Relaxed structures from a DFT study of gaseous SbCl2(NCO); name: dichloro(isocyanato)antimony

They can include metastable forms and fragments. An ion may have rearranged or come apart. Learned potentials proposed many of the starting structures.

The neutral form of SbCl2(NCO) (1 C, 2 Cl, 1 N, 1 O and 1 Sb atoms, singlet), relaxed in ωB97X-D3(BJ):
6
pbc="F F F"
Sb -1.172 0.106 1.109
Cl 0.775 0.96 2.051
Cl -1.511 1.84 -0.405
O 1.537 -0.811 -1.66
C 0.651 -0.944 -0.922
N -0.28 -1.152 -0.173

The cation of SbCl2(NCO) (1 C, 2 Cl, 1 N, 1 O and 1 Sb atoms, charge +1, doublet), relaxed in ωB97X-D3(BJ):
6
pbc="F F F"
Sb 0.684 0.415 0.926
Cl 2.002 2.113 0.28
Cl 1.989 -1.416 1.065
O -2.605 -0.872 -0.931
C -1.586 -0.391 -0.734
N -0.484 0.15 -0.606

The anion of SbCl2(NCO) (1 C, 2 Cl, 1 N, 1 O and 1 Sb atoms, charge -1, doublet), relaxed in ωB97X-D3(BJ):
6
pbc="F F F"
Sb -0.56 1.042 1.001
Cl 0.826 0.601 3.107
Cl -1.836 1.317 -1.238
O 0.576 -1.521 -2.011
C 0.501 -0.97 -0.973
N 0.494 -0.468 0.114

The neutral form of SbCl(NCO) (1 C, 1 Cl, 1 N, 1 O and 1 Sb atoms, doublet), relaxed in ωB97X-D3(BJ):
5
pbc="F F F"
Sb 1.333 1.36 -0.176
Cl 1.59 0.027 1.72
O -1.637 -1.37 -0.159
C -0.97 -0.477 -0.493
N -0.316 0.459 -0.893

The cation of SbCl(NCO) (1 C, 1 Cl, 1 N, 1 O and 1 Sb atoms, charge +1, singlet), relaxed in ωB97X-D3(BJ):
5
pbc="F F F"
Sb 1.333 1.291 -0.024
Cl 1.556 -0.022 1.794
O -1.699 -1.309 -0.372
C -0.972 -0.451 -0.567
N -0.218 0.491 -0.831

The anion of SbCl(NCO) (1 C, 1 Cl, 1 N, 1 O and 1 Sb atoms, charge -1, singlet), relaxed in ωB97X-D3(BJ):
5
pbc="F F F"
Sb -1.778 0.391 0.859
Cl -0.775 2.448 0.019
O 1.911 -1.069 -0.818
C 0.85 -0.926 -0.295
N -0.209 -0.844 0.235
